Relaxed structures: amorphous SiO2/HfO2 with an oxide layer of 75% La and 25% Ce

Each slab has the added oxide between SiO2 below and HfO2 above. Learned potentials melted, quenched and relaxed it. DFT then relaxed only its middle, for up to 12 steps.

A slab (Ce2Hf24La6O109Si24), relaxed in r2SCAN:
165
Lattice="10.5 0 0 0 10.5 0 0 0 30" pbc="T T F"
O 3.771 7.743 5.404
O 9.585 5.311 5.508
O 9.465 2.635 5.63
O 9.933 0.17 5.682
O 1.26 6.575 5.681
O 5.697 9.625 5.685
O 1.648 9.165 5.782
O 7.476 1.032 6.045
Si 2.315 7.725 6.1
O 9.752 8.157 6.061
Si 10.224 6.617 6.246
O 6.062 6.858 6.175
Si 5.131 8.196 6.191
Si 9.016 1.282 6.398
O 4.958 1.707 6.381
Si 9.757 3.975 6.436
Si 0.182 9.459 6.398
Si 6.038 0.501 6.508
O 5.662 4.224 6.75
O 0.708 3.971 7.153
Si 4.71 3.021 7.319
O 3.136 3.356 7.347
Si 5.891 5.716 7.349
O 8.655 4.036 7.624
O 2.402 7.455 7.71
O 9.818 6.382 7.817
O 4.741 8.423 7.762
O 9.345 1.273 8.019
O 0.458 9.829 7.974
O 6.136 0.165 8.067
Si 1.774 3.389 8.218
O 4.539 5.926 8.241
O 7.151 5.95 8.338
Si 8.667 5.42 8.458
Si 3.788 7.325 8.517
O 1.317 1.88 8.649
Si 0.189 0.711 8.808
O 5.104 2.772 8.864
O 1.786 4.332 9.533
Si 6.489 10.433 9.629
O 7.136 1.413 10.046
O 9.04 5.326 10.013
O 3.528 7.782 10.04
Si 5.591 1.968 10.177
O 7.223 9.14 10.234
O 10.345 0.397 10.317
O 5.032 0.386 10.38
O 4.036 4.959 10.664
Si 2.431 4.807 10.96
O 6.73 4.897 11.106
O 1.264 8.823 11.168
Si 2.537 7.824 11.348
Si 8.262 5.409 11.444
O 5.247 2.789 11.495
O 1.926 6.296 11.486
Si 5.275 4.435 11.555
Si 0.165 9.941 11.613
O 8.03 7.007 11.817
Si 7.76 8.616 11.754
O 9.242 9.253 12.002
O 2.074 3.887 12.222
O 9.094 4.519 12.461
O 0.7 0.454 12.695
O 3.361 8.164 12.698
La 0.17 2.694 12.933
O 6.692 9.111 12.857
O 4.911 4.849 13.073
La 4.581 10.081 13.296
La 2.644 5.663 14.243
O 4.482 2.591 14.394
O 6.95 3.774 14.364
Si 5.395 3.931 14.391
O 9.498 2.25 14.932
O 1.538 1.859 15.14
O 0.641 5.01 15.082
O 3.744 10.323 15.333
O 4.785 5.05 15.446
La 8.606 7.867 15.655
La 8.599 4.345 15.787
Si 0.182 1.927 15.999
Hf 3.424 1.885 16.058
O 7.046 6.549 16.33
O 2.442 6.751 16.251
O 8.109 9.871 16.319
O 2.784 3.856 16.521
O 10.46 0.513 16.809
O 5.292 1.669 16.916
O 0.019 3.197 17.069
Hf 1.359 5.093 17.061
O 6.878 4.06 17.226
Hf 5.501 5.524 17.224
O 9.968 6.693 17.218
La 3.196 8.909 17.333
Si 9.01 0.068 17.45
O 2.808 1.1 17.827
O 8.431 1.483 17.98
O 4.639 7.074 18.239
Ce 6.35 2.327 18.421
O 4.84 4.216 18.694
O 9.205 9.513 18.691
O 1.394 6.091 18.885
O 1.407 8.768 18.953
O 1.489 3.617 19.147
O 8.633 4.357 19.147
Hf 10.328 7.397 19.1
O 4.601 9.421 19.253
Ce 9.915 2.639 19.354
Hf 2.717 1.989 19.606
O 8.321 7.347 19.831
O 0.863 1.038 19.917
O 4.804 1.961 19.977
O 7.046 0.423 20.156
Hf 4.713 7.455 20.219
O 6.168 6.012 20.535
Hf 8.187 9.289 20.519
Hf 4.91 4.304 20.686
Hf 1.542 5.019 20.661
Hf 8.184 5.395 20.74
O 3.457 5.899 20.674
Hf 1.537 9.761 20.706
Hf 5.086 0.037 20.777
O 10.248 6.079 20.77
O 3.079 0.569 20.988
O 6.766 3.595 21.139
O 10.168 8.894 21.122
O 3.031 3.447 21.189
O 10.233 3.504 21.223
O 3.166 8.52 21.229
O 6.324 8.656 21.19
O 1.374 4.668 22.823
O 4.88 4.667 22.817
O 8.378 4.669 22.82
O 1.379 9.919 22.833
O 4.881 9.92 22.833
O 8.382 9.922 22.835
O 1.378 2.141 23.021
O 4.879 2.14 23.02
O 8.379 2.141 23.028
O 1.38 7.393 23.021
O 4.88 7.394 23.016
O 8.379 7.396 23.022
Hf 3.129 3.257 23.303
Hf 6.628 3.256 23.305
Hf 10.128 3.259 23.309
Hf 3.13 8.51 23.314
Hf 6.629 8.511 23.313
Hf 10.13 8.511 23.315
Hf 1.379 0.675 24.416
Hf 4.878 0.675 24.417
Hf 8.379 0.673 24.42
Hf 1.378 5.922 24.407
Hf 4.879 5.92 24.402
Hf 8.377 5.92 24.405
O 3.128 1.825 24.838
O 6.625 1.822 24.841
O 10.13 1.824 24.842
O 3.13 4.629 24.773
O 6.627 4.626 24.774
O 10.125 4.628 24.78
O 3.13 7.069 24.835
O 6.626 7.068 24.834
O 10.128 7.069 24.835
O 3.129 9.881 24.787
O 6.63 9.879 24.789
O 10.132 9.881 24.791

A slab (Ce2Hf24La6O109Si24), relaxed in r2SCAN:
165
Lattice="10.5 0 0 0 10.5 0 0 0 30" pbc="T T F"
O 0.125 0.099 5.442
O 0.422 7.996 5.5
O 2.744 9.601 5.649
O 8.546 9.056 5.746
O 8.246 1.367 5.867
Si 1.164 9.407 5.908
O 8.871 6.288 6.009
Si 9.131 0.048 6.149
O 7.656 3.997 6.051
Si 9.46 7.758 6.23
O 4.395 0.877 6.599
O 6.388 6.367 6.586
O 4.925 8.612 6.664
Si 7.702 5.45 6.785
Si 3.871 9.848 6.834
Si 7.792 2.586 6.856
O 3.899 6.18 7.306
Si 5.206 7.167 7.347
O 3.931 3.467 7.41
O 6.352 2.299 7.51
O 1.158 9.436 7.519
Si 4.771 2.083 7.642
O 9.299 10.493 7.778
O 9.624 7.905 7.865
O 8.867 2.793 8.067
Si 3.706 4.853 8.242
Si 10.282 9.322 8.326
O 7.91 5.144 8.391
O 3.472 9.816 8.422
O 2.251 5.004 8.941
O 5.641 7.363 8.912
O 4.45 1.598 9.155
Si 8.786 3.986 9.178
O 10.296 4.446 9.304
O 4.809 5.024 9.568
Si 3.673 0.223 9.718
O 10.197 9.427 9.929
Si 1.171 4.597 10.053
Si 5.699 6.387 10.182
O 2.289 0.761 10.312
O 8.104 3.659 10.582
O 1.714 3.215 10.729
O 7.147 6.002 10.748
O 10.289 1.313 10.925
O 4.346 9.8 10.858
O 0.997 5.743 11.141
Si 1.304 1.702 11.188
Si 9.677 10.293 11.243
O 5.109 7.285 11.384
O 2.599 7.798 11.377
O 8.064 10.498 11.4
O 5.871 1.619 11.645
Ce 4.558 3.226 11.616
Si 7.655 4.774 11.717
Si 4.055 8.447 11.713
Si 2.156 6.363 12.083
O 3.37 5.291 12.253
Si 7.167 0.916 12.45
O 6.217 4.297 12.389
O 10.369 9.676 12.543
O 1.742 1.557 12.729
O 8.711 5.009 12.867
O 8.015 2.062 13.142
O 3.978 8.784 13.303
O 1.544 6.718 13.521
O 3.849 2.845 13.562
O 6.498 10.489 13.618
Si 2.322 2.392 14.032
La 1.347 9.159 14.15
O 1.61 3.781 14.387
La 7.254 3.578 14.654
La 3.599 5.272 14.812
La 10.242 5.47 14.791
O 5.429 7.026 14.806
Si 4.497 8.319 14.837
O 2.349 1.269 15.171
Si 6.333 0.058 15.26
O 8.101 5.89 15.478
O 3.107 7.767 15.497
O 4.965 9.677 15.542
O 0.162 7.737 15.671
O 6.107 1.581 15.805
O 5.198 4.098 15.843
O 9.14 3.464 15.967
O 7.531 9.738 15.953
O 1.596 9.639 16.666
O 1.79 5.563 16.762
Ce 6.809 6.676 16.837
O 10.308 1.009 16.871
Hf 1.789 7.679 17.142
La 9.427 9.364 17.087
Hf 1.87 1.069 17.16
O 1.185 3.053 17.425
Hf 5.412 2.841 17.472
Hf 9.272 2.545 17.64
O 3.841 1.459 17.926
Si 2.03 4.356 17.861
O 6.739 4.519 17.897
O 5.339 7.396 17.864
O 7.316 1.917 18.132
O 3.651 4.177 18.06
O 8.134 7.881 18.488
O 0.348 7.853 18.602
O 2.97 7.876 18.703
O 9.214 4.089 19.029
O 1.727 0.725 19.222
O 9.273 0.813 19.252
O 1.652 4.697 19.394
O 5.398 3.012 19.648
O 5.506 0.018 19.78
Hf 7.077 4.37 19.837
Hf 3.7 0.924 19.971
Hf 7.31 0.892 19.963
La 5.126 7.993 20.064
Hf 3.823 4.464 20.202
O 5.513 5.589 20.216
Hf 9.178 7.82 20.203
Hf 1.712 7.886 20.268
Hf 10.407 4.52 20.54
Hf 0.221 0.775 20.587
O 8.17 6.018 20.74
O 0.261 6.504 20.744
O 0.226 9.249 20.726
O 3.086 2.641 20.818
O 7.768 2.641 20.849
O 7.944 9.535 20.782
O 3.014 9.567 20.796
O 3.004 6.293 20.851
O 0.4 2.681 20.953
O 4.172 0.875 22.429
O 9.425 0.876 22.441
O 4.173 4.382 22.434
O 9.424 4.379 22.442
O 4.172 7.875 22.431
O 9.425 7.873 22.441
O 1.645 0.875 22.627
O 6.897 0.876 22.631
O 1.643 4.379 22.622
O 6.898 4.377 22.631
O 1.642 7.872 22.628
O 6.896 7.877 22.634
Hf 2.762 2.628 22.909
Hf 8.015 2.626 22.922
Hf 2.763 6.126 22.914
Hf 8.014 6.128 22.925
Hf 2.76 9.624 22.911
Hf 8.012 9.627 22.923
Hf 0.18 0.874 24.022
Hf 5.423 0.875 24.016
Hf 0.18 4.375 24.023
Hf 5.426 4.377 24.019
Hf 0.178 7.873 24.026
Hf 5.422 7.876 24.02
O 1.327 2.628 24.438
O 4.13 2.627 24.383
O 6.571 2.626 24.443
O 9.384 2.626 24.396
O 1.327 6.121 24.445
O 4.128 6.135 24.392
O 6.57 6.125 24.447
O 9.382 6.132 24.402
O 1.328 9.623 24.444
O 4.129 9.627 24.384
O 6.571 9.627 24.447
O 9.385 9.628 24.395

A slab (Ce2Hf24La6O109Si24), relaxed in r2SCAN:
165
Lattice="10.5 0 0 0 10.5 0 0 0 29" pbc="T T F"
O 7.008 1.477 5.016
O 7.602 4.289 5.05
O 7.91 9.407 5.102
O 3.692 1.853 5.217
O 3.615 4.779 5.317
O 8.846 6.849 5.275
O 2.352 7.379 5.392
O 5.194 10.15 5.421
O 0.074 8.82 5.625
O 2.514 9.981 5.719
Si 6.789 10.482 5.661
Si 7.038 2.917 5.786
Si 9.007 8.393 5.828
Si 7.943 5.652 5.922
Si 3.836 0.393 5.971
Si 3.943 3.288 5.971
Si 2.973 6.073 6.14
Si 1.629 8.667 6.113
O 6.534 6.389 6.234
O 5.534 3.272 6.327
O 1.665 5.462 6.891
O 8.116 2.613 6.952
O 4.109 6.675 7.146
O 2.869 3.189 7.201
O 8.678 5.124 7.286
O 6.96 10.434 7.282
O 8.649 8.45 7.426
O 0.127 3.354 7.505
O 3.984 0.674 7.576
Si 5.672 6.67 7.565
Si 1.584 4.051 7.669
O 1.655 8.47 7.739
Si 9.042 3.619 7.8
Si 7.398 9.168 8.202
O 6.181 8.06 8.261
O 5.913 5.393 8.533
Si 4.324 1.427 8.974
O 5.018 2.874 8.982
O 1.672 4.263 9.256
O 8.886 3.286 9.385
Si 1.716 8.309 9.361
Si 5.347 4.355 9.603
O 7.676 9.627 9.71
O 5.094 0.25 9.84
O 1.992 6.787 9.848
O 2.984 1.314 9.971
O 2.938 9.138 10.012
O 4.011 5.101 10.077
O 0.347 8.755 10.137
Si 2.452 5.288 10.194
Si 3.664 10.445 10.607
O 6.393 4.306 10.784
Si 9.121 3.623 10.961
O 9.075 5.243 10.99
O 7.724 7.494 11.229
Si 7.6 9.105 11.238
O 0.135 3.289 11.565
O 2.151 4.939 11.736
Si 10.426 8.816 11.727
O 9.024 9.691 11.872
O 8.261 2.768 12.034
Si 8.681 6.427 11.991
O 6.365 9.533 12.166
O 3.858 10.348 12.201
O 10.075 7.289 12.284
O 4.986 2.415 12.639
Si 1.211 3.936 12.623
O 1.022 9.39 12.713
Ce 6.296 3.919 12.855
O 4.336 7.866 12.989
Si 4.956 9.337 13.005
O 8.006 5.822 13.317
La 9.914 1.274 13.422
O 1.67 2.581 13.427
La 2.238 7.189 13.463
O 0.916 4.98 13.825
O 4.649 5.161 13.763
La 3.833 1.552 14.291
O 4.956 9.979 14.487
O 9.683 3.173 14.834
O 8.474 0.568 14.91
O 5.668 3.255 15.177
Si 4.539 4.489 15.233
O 3.13 3.688 15.364
La 8.715 6.394 15.545
O 2.442 8.175 15.473
Hf 1.091 3.626 15.563
O 7.007 8.156 15.825
O 9.745 8.593 15.865
O 0.993 1.634 16.172
La 7.945 2.64 16.233
O 0.522 5.403 16.373
O 4.729 5.589 16.386
Hf 8.057 9.753 16.391
La 4.744 8.201 16.491
O 7.394 5.017 16.701
O 6.602 0.652 16.839
Ce 0.987 8.494 17.083
O 9.301 0.46 17.736
O 1.704 3.468 17.835
O 4.149 0.014 17.977
O 4.537 3.292 18.076
O 9.697 3.433 18.061
Hf 5.876 4.974 18.105
O 9.959 6.871 18.115
O 2.559 7.57 18.123
Hf 0.559 1.633 18.151
Hf 5.599 1.413 18.423
Hf 0.528 5.09 18.384
O 6.985 3.037 18.494
O 5.262 6.918 18.453
O 7.868 8.721 18.472
O 1.359 10.194 18.49
O 7.416 5.415 19.448
Hf 3.142 3.451 19.529
Hf 8.583 7.135 19.518
O 2.141 5.309 19.562
Hf 3.64 6.855 19.642
Hf 8.613 10.371 19.617
Hf 3.054 10.492 19.641
O 6.852 0.61 19.669
O 1.917 1.798 19.701
Hf 8.478 3.58 19.698
O 4.368 1.633 20.125
O 9.598 1.713 20.062
O 4.601 5.016 20.089
O 9.828 5.137 20.113
O 9.704 8.69 20.231
O 4.075 8.754 20.191
O 3.257 3.426 21.782
O 8.506 3.416 21.783
O 3.256 6.934 21.786
O 8.506 6.919 21.786
O 3.256 10.432 21.789
O 8.506 10.415 21.788
O 0.535 3.423 21.984
O 5.785 3.423 21.978
O 0.533 6.928 21.986
O 5.785 6.926 21.98
O 0.535 10.426 21.984
O 5.785 10.423 21.982
Hf 4.67 1.674 22.267
Hf 9.921 1.673 22.27
Hf 4.673 5.175 22.264
Hf 9.923 5.172 22.269
Hf 4.669 8.675 22.271
Hf 9.919 8.675 22.273
Hf 2.011 3.426 23.37
Hf 7.258 3.418 23.368
Hf 2.008 6.929 23.372
Hf 7.256 6.919 23.371
Hf 2.006 10.428 23.376
Hf 7.255 10.418 23.373
O 3.304 1.681 23.744
O 8.55 1.667 23.741
O 3.306 5.178 23.736
O 8.555 5.163 23.741
O 3.301 8.68 23.746
O 8.55 8.664 23.747
O 0.86 1.678 23.8
O 6.109 1.671 23.795
O 0.866 5.178 23.795
O 6.113 5.172 23.792
O 0.858 8.68 23.802
O 6.108 8.671 23.799

A slab (Ce2Hf24La6O109Si24), relaxed in r2SCAN:
165
Lattice="10.5 0 0 0 10.5 0 0 0 30" pbc="T T F"
O 0.666 5.363 5.431
O 9.705 2.914 5.512
O 2.442 7.147 5.8
O 10.183 0.298 5.939
O 4.953 0.424 5.871
O 7.594 1.298 5.95
O 0.193 8.203 6.037
O 2.316 9.972 6.037
Si 10.303 4.247 6.246
Si 9.18 1.547 6.289
O 4.221 5.457 6.279
Si 0.956 6.766 6.254
O 5.508 2.968 6.406
O 6.653 5.391 6.544
O 4.506 8.368 6.499
Si 0.749 9.684 6.502
Si 6.073 1.426 6.553
Si 3.874 9.891 6.574
O 9.153 5.271 6.705
Si 3.725 6.947 6.736
Si 5.353 4.503 6.923
Si 7.882 5.614 7.549
O 0.578 3.699 7.567
O 9.308 1.839 7.888
O 0.909 6.389 7.853
O 6.154 0.969 8.119
O 0.769 9.697 8.136
O 3.804 10.355 8.138
O 7.91 7.113 8.2
O 3.369 6.848 8.332
O 5.13 4.514 8.544
Si 10.492 2.656 8.663
O 7.689 4.542 8.771
O 1.204 1.643 9.041
Si 2.011 6.292 9.039
Si 4.909 0.551 9.088
Si 0.935 0.102 9.493
Si 6.284 4.759 9.628
O 2.053 4.844 9.785
Si 7.787 7.147 9.805
O 4.417 1.744 10.012
O 10.266 3.482 10.035
O 6.33 6.406 10.041
O 1.582 7.293 10.243
O 5.325 9.856 10.151
O 7.856 8.627 10.341
O 10.123 0.323 10.449
O 2.046 9.857 10.414
O 8.817 6.276 10.681
Si 1.028 4.146 10.844
O 7.566 0.621 11.04
O 5.989 4.122 11.032
Si 2.232 8.419 11.179
O 3.852 8.059 11.352
Si 4.772 9.389 11.587
Si 7.518 9.582 11.588
Si 9.131 0.734 11.66
O 1.869 3.096 11.774
O 0.363 5.212 11.854
Si 9.355 5.747 12.119
La 4.688 2.447 12.186
O 6.199 8.927 12.325
O 9.218 2.173 12.359
La 5.904 6.076 12.518
O 3.965 10.393 12.544
O 8.289 4.585 12.605
O 8.824 9.854 12.57
O 1.684 8.548 12.685
O 0.81 0.982 13.071
Si 1.494 2.452 13.247
O 6.691 2.502 13.246
O 9.353 6.843 13.245
Si 8.159 3.062 13.264
O 4.397 4.769 13.381
Hf 2.196 10.218 13.829
O 2.852 2.007 14.04
O 0.704 3.6 14.059
O 6.269 6.418 14.732
La 0.602 7.071 14.729
O 8.757 3.099 14.798
O 3.275 7.089 14.936
O 0.882 9.324 15.096
Si 10.252 3.434 15.393
Hf 4.481 5.246 15.358
O 3.274 10.337 15.539
O 5.724 3.771 15.829
O 10.191 4.931 16.031
O 9.114 7.787 16.099
O 0.325 2.182 16.241
Hf 7.173 7.412 16.172
O 2.999 4.378 16.439
O 6.143 9.041 16.463
La 9.689 10.293 16.544
La 2.826 1.95 16.628
Ce 3.564 8.375 16.58
O 7.49 1.099 16.697
O 4.798 6.434 17.1
Hf 6.671 2.804 17.201
O 1.995 7.013 17.457
O 5.01 1.578 17.62
O 7.401 6.215 17.739
O 0.99 10.29 17.977
Hf 6.321 10.436 18.007
Ce 9.674 5.692 18.113
O 8.269 3.792 18.198
Hf 2.965 5.446 18.238
O 8.138 9.553 18.312
O 4.491 9.476 18.365
O 4.768 4.192 18.523
O 1.113 4.57 18.453
Hf 5.928 5.8 19.083
O 6.881 1.849 19.294
O 2.255 1.903 19.398
O 4.068 6.747 19.521
O 9.428 7.176 19.482
Hf 1.073 0.205 19.829
O 10.122 1.919 19.965
La 4.58 2.468 20.026
Hf 8.335 3.004 20.081
Hf 1.082 3.451 20.098
O 6.468 7.472 20.058
Hf 4.608 8.597 20.141
Hf 8.245 8.628 20.063
O 6.254 9.919 20.4
O 2.832 4.411 20.488
O 6.594 4.468 20.49
O 9.803 4.496 20.473
O 9.867 9.814 20.576
O 2.874 9.854 20.551
O 1.126 3.325 22.209
O 4.629 3.323 22.204
O 8.128 3.327 22.203
O 1.135 8.576 22.191
O 4.629 8.574 22.201
O 8.128 8.576 22.194
O 1.133 0.605 22.387
O 4.633 0.602 22.4
O 8.13 0.604 22.395
O 1.134 5.851 22.393
O 4.632 5.85 22.394
O 8.132 5.854 22.392
Hf 2.882 4.735 22.687
Hf 6.382 4.737 22.683
Hf 9.881 4.739 22.688
Hf 2.881 9.988 22.679
Hf 6.382 9.988 22.685
Hf 9.882 9.991 22.673
Hf 1.131 2.07 23.789
Hf 4.633 2.074 23.789
Hf 8.132 2.075 23.787
Hf 1.135 7.327 23.777
Hf 4.633 7.321 23.784
Hf 8.133 7.326 23.779
O 9.883 8.622 24.144
O 2.878 0.925 24.208
O 6.384 0.925 24.215
O 9.884 0.927 24.205
O 2.881 3.367 24.163
O 6.379 3.368 24.158
O 9.875 3.371 24.165
O 2.884 6.177 24.209
O 6.383 6.175 24.207
O 9.884 6.182 24.207
O 2.876 8.619 24.154
O 6.385 8.617 24.157

A slab (Ce2Hf24La6O109Si24), relaxed in r2SCAN:
165
Lattice="10.5 0 0 0 10.5 0 0 0 30" pbc="T T F"
O 6.724 8.22 5.339
O 9.567 7.525 5.36
O 1.742 6.793 5.816
O 4.538 7.1 5.86
Si 8.147 7.855 6.128
Si 0.199 6.823 6.339
Si 5.357 8.448 6.277
O 7.968 3.675 6.509
O 10.166 5.298 6.588
Si 3.17 6.574 6.588
O 4.016 9.436 6.619
O 6.979 1.038 6.801
O 5.403 3.307 6.789
O 3.407 5.007 6.84
O 8.493 9.266 6.91
O 7.877 6.436 6.973
Si 6.842 2.643 7.137
Si 8.683 5.002 7.194
O 6.141 8.973 7.634
Si 7.304 10.127 7.622
O 0.11 7.643 7.74
Si 4.506 4.257 7.756
O 3.148 7.397 7.993
Si 3.329 9.028 8.068
O 1.824 9.548 8.317
O 6.963 2.756 8.747
O 5.345 5.358 8.669
O 3.683 3.305 8.767
O 8.854 4.557 8.768
Si 0.592 8.653 8.904
O 7.638 0.006 9.149
O 9.391 1.949 9.394
O 4.172 9.455 9.384
O 10.077 9.801 9.388
Si 8.355 3.196 9.492
Si 9.038 0.412 9.851
Si 5.207 5.756 10.245
O 0.826 7.731 10.228
Si 3.808 3.227 10.406
O 4.965 7.296 10.486
Si 4.672 8.855 10.779
O 4.06 4.802 10.914
O 2.385 2.728 11.002
O 6.621 5.433 10.953
O 4.974 2.366 11.07
O 8.142 3.373 11.096
O 5.817 9.722 11.449
O 8.854 0.378 11.486
O 3.335 8.84 11.742
Si 0.41 8.006 11.77
Si 7.399 4.508 11.997
O 9.3 7.797 12.026
O 0.622 9.589 12.058
O 0.412 1.673 12.313
Si 1.956 2.098 12.426
La 6.36 1.25 12.485
Si 10.129 0.282 12.576
O 2.843 0.774 12.811
O 8.415 5.505 12.814
O 1.252 7.049 12.773
O 6.737 7.65 12.964
Si 8.288 7.128 13.083
Si 3.174 9.726 13.067
O 6.616 3.778 13.175
O 2.168 3.169 13.618
O 4.664 9.71 13.766
Si 6.074 8.828 13.904
O 9.714 0.088 14.079
La 4.38 4.068 14.16
Si 2.021 7.349 14.199
O 2.272 8.98 14.18
O 7.08 10.056 14.152
O 3.392 6.527 14.46
O 5.2 1.955 14.555
O 8.668 7.213 14.652
O 9.649 3.189 14.976
La 8.279 4.888 15.401
O 0.946 7.119 15.386
O 5.799 8.199 15.382
Ce 1.065 3.159 15.679
O 5.927 5.148 15.811
La 8.805 9.362 15.763
La 5.005 0.399 16.082
O 2.93 3.987 16.138
O 2.244 1.247 16.179
Ce 4.694 6.758 16.542
O 10.338 4.918 16.937
O 0.322 9.932 16.959
Si 1.82 0.005 17.058
O 3.108 9.497 17.073
O 6.912 9.973 17.097
Hf 0.767 6.716 17.295
O 2.867 6.464 17.365
O 9.609 7.814 17.883
La 3.259 4.146 18.532
O 1.172 2.846 18.553
O 5.291 2.831 18.691
O 5.336 5.522 18.715
O 5.007 8.164 18.686
O 1.719 0.248 18.758
O 4.929 0.219 18.843
O 8.441 2.823 18.766
O 8.416 5.372 18.862
O 1.594 8.158 18.878
O 1.188 5.528 18.981
Hf 6.644 9.559 19.004
O 8.594 10.378 19.034
Hf 10.142 4.089 19.111
Hf 10.371 9.363 19.074
Hf 3.363 9.33 19.217
Hf 6.799 4.051 19.281
O 7.007 7.884 20.156
Hf 1.493 1.628 20.344
Hf 5.09 6.738 20.311
Hf 8.531 1.47 20.373
Hf 4.99 1.608 20.372
O 3.229 2.635 20.42
Hf 8.599 6.674 20.402
Hf 1.633 6.791 20.472
O 10.202 7.905 20.528
O 10.221 2.665 20.634
O 3.322 5.47 20.741
O 3.382 7.931 20.663
O 3.265 0.13 20.837
O 10.42 0.141 20.779
O 6.714 0.171 20.772
O 6.803 2.681 20.756
O 10.184 5.309 20.874
O 6.751 5.401 20.879
O 1.525 1.288 22.499
O 5.037 1.29 22.496
O 8.53 1.295 22.496
O 1.534 6.538 22.491
O 5.029 6.54 22.494
O 8.529 6.543 22.491
O 1.531 4.008 22.687
O 5.03 4.011 22.683
O 8.53 4.016 22.691
O 1.528 9.261 22.688
O 5.029 9.262 22.693
O 8.529 9.266 22.687
Hf 3.28 5.126 22.974
Hf 6.779 5.129 22.974
Hf 10.281 5.127 22.974
Hf 3.279 10.375 22.979
Hf 6.779 10.381 22.981
Hf 10.279 10.38 22.98
Hf 1.529 2.542 24.082
Hf 5.031 2.543 24.078
Hf 8.53 2.542 24.082
Hf 1.528 7.788 24.077
Hf 5.029 7.79 24.08
Hf 8.528 7.793 24.076
O 3.282 1.246 24.448
O 3.28 6.494 24.449
O 6.779 6.497 24.448
O 10.282 6.496 24.445
O 6.784 1.248 24.456
O 10.277 1.247 24.457
O 3.28 3.688 24.504
O 6.777 3.691 24.503
O 10.281 3.69 24.505
O 3.276 8.937 24.507
O 6.78 8.939 24.506
O 10.277 8.938 24.504

A slab (Ce2Hf24La6O109Si24), relaxed in r2SCAN:
165
Lattice="10.5 0 0 0 10.5 0 0 0 30" pbc="T T F"
O 8.241 4.316 5.488
O 5.349 4.508 5.621
O 0.232 5.026 5.607
O 10.277 2.437 6.01
O 2.716 5.594 6.021
O 0.695 7.567 6.078
Si 9.689 3.949 6.194
Si 6.854 4.629 6.303
O 0.072 10.287 6.256
Si 1.188 6.043 6.425
O 2.595 9.152 6.437
O 8.18 1.117 6.45
Si 3.985 4.705 6.546
O 5.634 1.477 6.67
Si 0.996 9.025 6.745
Si 9.772 1.103 6.808
O 3.477 3.138 6.785
O 6.851 6.189 6.813
O 5.046 8.304 7.249
Si 7.044 1.832 7.365
Si 4.295 1.884 7.482
O 6.988 3.467 7.454
Si 3.743 9.258 7.586
O 3.729 0.395 7.8
O 9.613 4.097 7.821
O 4.532 5.652 7.797
Si 5.669 6.847 7.752
O 0.929 5.877 8.036
O 0.747 9.041 8.355
O 9.845 1.242 8.46
O 7.288 1.22 8.861
O 4.702 2.615 8.867
Si 10.188 5.199 8.859
O 3.22 8.6 8.979
O 8.946 6.193 9.144
O 6.398 7.083 9.177
Si 8.708 0.852 9.604
Si 1.72 8.639 9.582
O 8.511 9.75 9.943
Si 7.669 6.524 10.025
O 2.638 3.781 10.141
O 0.098 4.403 10.165
Si 4.104 3.071 10.314
O 0.946 7.381 10.37
O 7.46 5.106 10.73
O 5.024 4.297 10.805
Si 1.304 3.835 11.043
O 1.694 9.505 11.021
O 9.101 1.434 11.052
O 7.958 7.57 11.222
Si 8.341 9.138 11.436
O 4.059 1.947 11.476
O 1.08 2.354 11.596
Si 6.337 4.516 11.677
Si 0.76 8.309 11.715
O 9.895 9.096 12.1
O 6.864 3.121 12.287
O 1.228 4.778 12.368
O 3.378 6.161 12.617
O 7.434 9.681 12.615
Ce 10.411 1.215 12.812
O 5.942 5.685 12.77
O 1.153 7.45 13.024
Si 1.901 5.954 13.223
Ce 3.896 1.928 13.627
Si 4.537 5.612 13.63
Si 7.366 2.812 13.804
O 8.884 2.21 13.932
O 4.17 4.092 14.043
O 1.744 1.4 14.086
La 6.877 7.937 14.124
O 8.916 6.537 14.215
O 6.205 1.888 14.436
O 7.425 4.298 14.442
O 4.692 6.837 14.672
O 1.8 5.743 14.812
Si 8.317 5.396 15.203
O 4.039 0.742 15.371
La 0.274 7.381 15.581
O 0.247 9.934 15.648
O 8.436 8.802 15.886
O 9.551 4.651 15.98
O 7.283 6.28 16.121
O 5.82 8.582 16.169
O 8.749 0.973 16.481
Si 9.366 10.002 16.486
O 2.464 8.41 16.625
La 2.225 0.363 16.667
Hf 4.274 7.386 16.659
La 5.912 1.317 16.778
O 4.459 5.362 16.805
Hf 9.269 2.863 16.897
O 7.347 3.176 16.869
La 2.422 4.506 17.08
O 0.813 2.536 17.586
Hf 7.333 8.108 17.602
O 0.473 6.548 17.695
O 3.98 2.611 17.786
O 9.554 9.431 18.023
O 6.871 10.078 18.01
La 6.396 4.899 18.084
O 8.268 6.473 18.406
O 2.994 6.654 18.433
O 5.559 7.237 18.39
O 4.293 10.062 18.684
Hf 1.4 7.936 18.816
O 9.18 3 18.897
O 1.501 9.942 18.876
O 6.19 2.783 19.332
O 2.37 4.047 19.404
Hf 0.784 2.839 19.646
Hf 4.082 2.881 19.782
Hf 6.158 9.982 19.84
O 7.754 8.614 19.877
Hf 4.157 6.755 20.041
Hf 9.32 9.914 20.016
O 2.425 1.619 20.11
Hf 9.136 6.148 20.113
Hf 3.088 10.197 20.209
O 7.744 0.736 20.326
Hf 7.852 2.815 20.381
O 4.81 4.837 20.365
O 7.686 4.833 20.437
O 10.358 8.034 20.389
O 2.618 8.13 20.442
O 10.466 4.665 20.538
O 10.348 1.179 20.578
O 4.924 1.014 20.652
O 5.202 8.355 20.678
O 3.852 2.939 22.215
O 9.102 2.933 22.215
O 3.851 6.434 22.214
O 9.101 6.437 22.214
O 3.85 9.933 22.213
O 9.1 9.935 22.215
O 1.131 2.934 22.411
O 6.38 2.934 22.412
O 1.129 6.43 22.411
O 6.38 6.436 22.41
O 1.127 9.933 22.411
O 6.381 9.935 22.411
Hf 0.016 1.184 22.697
Hf 5.268 1.184 22.695
Hf 0.016 4.682 22.698
Hf 5.266 4.685 22.698
Hf 0.015 8.181 22.697
Hf 5.266 8.186 22.697
Hf 2.604 2.934 23.801
Hf 7.854 2.934 23.801
Hf 2.603 6.431 23.801
Hf 7.852 6.435 23.8
Hf 2.602 9.932 23.798
Hf 7.854 9.934 23.802
O 1.459 1.184 24.224
O 3.9 1.186 24.166
O 6.708 1.184 24.226
O 9.151 1.187 24.172
O 1.457 4.682 24.227
O 3.9 4.687 24.173
O 6.707 4.686 24.225
O 9.148 4.685 24.169
O 1.459 8.182 24.221
O 3.901 8.184 24.171
O 6.709 8.187 24.224
O 9.151 8.184 24.173
